Relaxed surfaces of Y3PdAl3Si2 (P-62m)

Miller indices refer to the conventional cell with roughly a = 6.9 Å, c = 4.2 Å. A slab's termination, or an adsorbate's site, needn't be the most stable one. Unless it was free, the lattice is the bulk crystal's, which may come from another functional.

A (10-10) slab (9 Al, 3 Pd, 6 Si and 9 Y atoms), relaxed in r2SCAN:
27
Lattice="4.2523 0 0 0 6.8836 0 0 0 32.1988" pbc="T T F"
Y 0 5.478 7.71
Si 2.126 3.556 8.154
Al 2.126 0.855 8.715
Y 0 2.872 10.072
Al 2.126 5.248 10.128
Pd 0 6.873 10.209
Al 2.126 0.818 11.53
Si 2.126 3.435 12.131
Y 0 5.429 12.636
Y 0 1.972 13.596
Si 2.126 6.864 14.118
Al 2.126 4.217 14.68
Al 2.126 1.774 16.099
Pd 0 3.404 16.099
Y 0 6.283 16.099
Al 2.126 4.217 17.519
Si 2.126 6.864 18.081
Y 0 1.972 18.603
Y 0 5.429 19.562
Si 2.126 3.435 20.067
Al 2.126 0.818 20.669
Pd 0 6.873 21.99
Y 0 2.872 22.127
Al 2.126 5.248 22.071
Al 2.126 0.855 23.483
Si 2.126 3.556 24.045
Y 0 5.478 24.489

A (11-20) slab (9 Al, 3 Pd, 6 Si and 9 Y atoms), relaxed in r2SCAN with the first 9 atoms held:
27
Lattice="4.2523 0 0 0 11.9228 0 0 0 24.6286" pbc="T T F"
Al 2.126 1.412 11.092
Al 2.126 10.511 11.092
Pd 0 0 11.907
Si 2.126 3.974 11.907
Si 2.126 7.949 11.907
Y 0 5.961 12.476
Y 0 2.488 13.343
Y 0 9.435 13.343
Al 2.126 0 13.537
Al 2.126 4.562 7.901
Al 2.126 7.361 7.901
Si 2.126 1.983 8.545
Si 2.126 9.939 8.545
Pd 0 5.961 8.554
Y 0 0 8.806
Y 0 3.408 9.872
Y 0 8.515 9.872
Al 2.126 5.961 10.193
Al 2.126 4.519 14.58
Al 2.126 7.404 14.58
Pd 0 5.961 15.196
Si 2.126 2.006 15.452
Si 2.126 9.917 15.452
Y 0 0 15.841
Y 0 3.629 16.764
Y 0 8.293 16.764
Al 2.126 5.961 16.948

A (11-21) slab (12 Al, 4 Pd, 8 Si and 12 Y atoms), relaxed in r2SCAN with the first 18 atoms held:
36
Lattice="8.0911 0 0 -0.6933 8.0614 0 0 0 24.7342" pbc="T T F"
Al 3.352 3.653 10.325
Pd 5.163 5.626 10.396
Y 1.222 1.332 10.838
Al 6.28 0.115 11.1
Al -0.424 6.267 11.1
Y 6.385 3.278 11.512
Y 2.719 6.642 11.512
Si 4.046 1.469 11.734
Si 1.117 4.157 11.734
Al 5.587 6.088 13.001
Pd 0 0 13.071
Y 3.457 3.767 13.513
Al 2.504 0.641 13.775
Al 0.424 2.55 13.775
Y 5.647 1.016 14.188
Y 0.529 5.713 14.188
Si 6.28 3.905 14.409
Si 3.352 6.592 14.409
Al 1.139 1.241 7.74
Pd 2.857 3.113 8.008
Y 6.362 6.932 8.156
Al 5.412 3.819 8.349
Al 3.342 5.72 8.349
Y 4.16 0.781 8.81
Y 0.422 4.211 8.81
Si 6.942 1.668 8.986
Si 1.067 7.059 8.986
Pd 2.234 2.434 15.676
Al 0.419 0.457 15.86
Y 5.668 6.177 16.28
Al 4.731 3.087 16.426
Al 2.671 4.978 16.426
Y 3.406 0.055 16.895
Y -0.238 3.398 16.895
Si 6.202 1.005 17.107
Si 0.47 6.265 17.107

A (21-30) slab (15 Al, 5 Pd, 10 Si and 15 Y atoms), relaxed in r2SCAN with the first 14 atoms held:
45
Lattice="4.2523 0 0 0 18.2123 0 0 0 25.8149" pbc="T T F"
Y 0 9.536 11.033
Pd 0 0 11.405
Si 2.126 14.31 12.156
Y 0 2.715 12.346
Al 2.126 7.737 12.591
Si 2.126 10.407 12.907
Al 2.126 0.308 13.006
Al 2.126 4.964 13.125
Y 0 12.466 13.091
Y 0 16.041 13.286
Pd 0 6.504 13.659
Si 2.126 2.602 14.41
Y 0 9.219 14.599
Al 2.126 14.241 14.845
Si 2.126 1.4 7.791
Y 0 7.919 7.886
Al 2.126 12.985 8.277
Y 0 17.697 8.385
Al 2.126 5.654 8.545
Si 2.126 15.625 8.452
Y 0 3.189 8.569
Al 2.126 10.127 8.567
Pd 0 11.683 9.125
Si 2.126 7.826 9.925
Y 0 14.463 10.021
Al 2.126 1.29 10.277
Si 2.126 3.937 10.635
Al 2.126 11.946 10.754
Al 2.126 16.679 10.82
Y 0 5.978 10.866
Si 2.126 16.903 15.206
Y 0 0.739 15.259
Al 2.126 6.825 15.291
Al 2.126 11.454 15.436
Y 0 4.311 15.65
Pd 0 13.019 15.776
Si 2.126 9.146 16.755
Y 0 15.724 17.002
Al 2.126 2.555 17.129
Si 2.126 5.256 17.385
Al 2.126 13.31 17.448
Y 0 7.197 17.573
Y 0 10.983 17.744
Al 2.126 18.002 17.652
Pd 0 1.239 17.827

A (20-21) slab (15 Al, 5 Pd, 10 Si and 15 Y atoms), relaxed in r2SCAN with the first 16 atoms held:
45
Lattice="6.8836 0 0 3.4418 10.3859 0 0 0 26.6903" pbc="T T F"
Al 1.63 1.741 11.718
Si 3.442 6.364 12.532
Y 4.878 8.958 12.535
Al 6.069 0.931 12.874
Y 4.011 3.482 12.938
Pd 6.884 3.482 12.938
Al 6.069 6.033 13.003
Si 3.442 0.6 13.345
Y 8.32 8.392 13.342
Al 8.514 5.223 14.159
Y 1.436 2.054 14.976
Si 3.442 9.846 14.972
Al 6.069 4.413 15.315
Y 4.011 6.964 15.379
Pd 6.884 6.964 15.379
Al 6.069 9.515 15.444
Y 4.789 2.032 7.657
Si 6.902 9.791 7.655
Al 2.604 4.325 7.996
Y 7.326 6.95 7.988
Al 9.417 9.471 8.091
Pd 3.221 6.87 8.329
Y 1.408 1.414 8.378
Si 6.89 3.96 8.444
Al 5.014 8.631 9.145
Si 3.419 2.86 10.091
Y 4.881 5.462 10.074
Pd 0.014 0.031 10.545
Al 6.055 2.546 10.507
Al 9.469 7.899 10.462
Y 7.406 10.384 10.509
Y 8.316 4.937 10.869
Si 6.862 7.496 10.889
Y 4.901 1.511 15.716
Si 3.43 4.107 15.775
Al 8.505 8.704 16.707
Si 6.864 3.002 17.524
Y 8.289 5.558 17.458
Pd 3.426 0.111 17.626
Al 2.658 2.688 17.847
Al 5.995 7.926 17.799
Y 0.498 -0.001 17.918
Y 4.802 4.97 18.248
Si 3.463 7.561 18.2
Al 4.956 1.797 18.798

A (21-31) slab (18 Al, 6 Pd, 12 Si and 18 Y atoms), relaxed in r2SCAN with the first 18 atoms held:
54
Lattice="8.0911 0 0 1.5415 10.8322 0 0 0 26.5876" pbc="T T F"
Y 5.692 6.78 11.632
Y 2.764 8.833 11.805
Si 5.587 9.739 11.802
Pd 2.235 3.021 12.134
Al 2.659 5.665 12.186
Si 8.515 7.135 12.466
Al 0.424 1.091 12.553
Al 4.739 3.816 12.658
Y 7.882 4.281 12.965
Y 7.927 9.801 13.623
Y 3.457 1.021 13.796
Si 6.28 1.927 13.793
Pd 4.47 6.041 14.125
Al 4.894 8.686 14.177
Al 2.659 4.112 14.544
Si 2.659 10.155 14.457
Al 6.974 6.836 14.649
Y 2.025 7.302 14.956
Y 1.202 0.778 7.727
Y 6.365 2.84 7.843
Si 1.003 3.562 7.925
Al 7.846 10.489 8.18
Si 4.055 1.004 8.453
Pd 7.314 7.846 8.472
Al 5.569 5.844 8.573
Al 1.795 8.651 8.607
Y 4.899 9.09 8.969
Y 3.417 3.761 9.493
Y 8.633 5.779 9.753
Si 3.317 6.688 9.782
Pd 0.015 0.033 10.249
Al 0.38 2.653 10.194
Si 6.231 4.109 10.51
Al 7.875 8.954 10.6
Al 2.528 0.801 10.661
Y 5.624 1.267 10.987
Y 0.533 1.991 15.57
Y 5.673 4.03 15.774
Si 8.529 4.976 15.79
Pd 6.667 9.024 16.06
Al 5.502 0.866 16.169
Si 3.321 2.366 16.429
Al 4.885 7.149 16.693
Al 9.259 9.8 16.716
Y 4.23 10.326 17.184
Y 2.762 5.024 17.687
Si 2.641 7.941 17.783
Pd 7.452 1.307 17.913
Y 7.895 7.089 17.867
Al 7.839 3.922 18.08
Al 7.203 10.288 18.394
Si 5.658 5.268 18.462
Al 1.764 2.199 18.592
Y 4.904 2.443 18.888
